Relaxed structures from a DFT study of gaseous Si(OMe)2; name: dimethoxosilicon

They can include metastable forms and fragments. An ion may have rearranged or come apart. Learned potentials proposed many of the starting structures.

The neutral form of Si(OMe)2 (2 C, 6 H, 2 O and 1 Si atoms, singlet), relaxed in ωB97X-D3(BJ):
11
pbc="F F F"
Si -0.59 0.251 -1.345
C -1.85 0.121 1.137
O -1.826 0.291 -0.274
H -0.847 -0.052 1.532
H -2.273 1.019 1.591
H -2.49 -0.731 1.377
C 2.028 -0.185 -0.828
O 0.7 -0.053 -0.346
H 2.659 0.572 -0.357
H 2.409 -1.175 -0.57
H 2.08 -0.06 -1.917

The cation of Si(OMe)2 (2 C, 6 H, 2 O and 1 Si atoms, charge +1, doublet), relaxed in ωB97X-D3(BJ):
11
pbc="F F F"
Si 0.328 0.34 0.314
C -2.238 0.749 1.463
O -1.21 0.224 0.576
H -2.676 -0.105 1.974
H -2.972 1.244 0.832
H -1.8 1.447 2.175
C 2.197 -0.792 -1.502
O 0.925 -0.519 -0.85
H 2.991 -0.212 -1.036
H 2.379 -1.859 -1.397
H 2.077 -0.518 -2.548
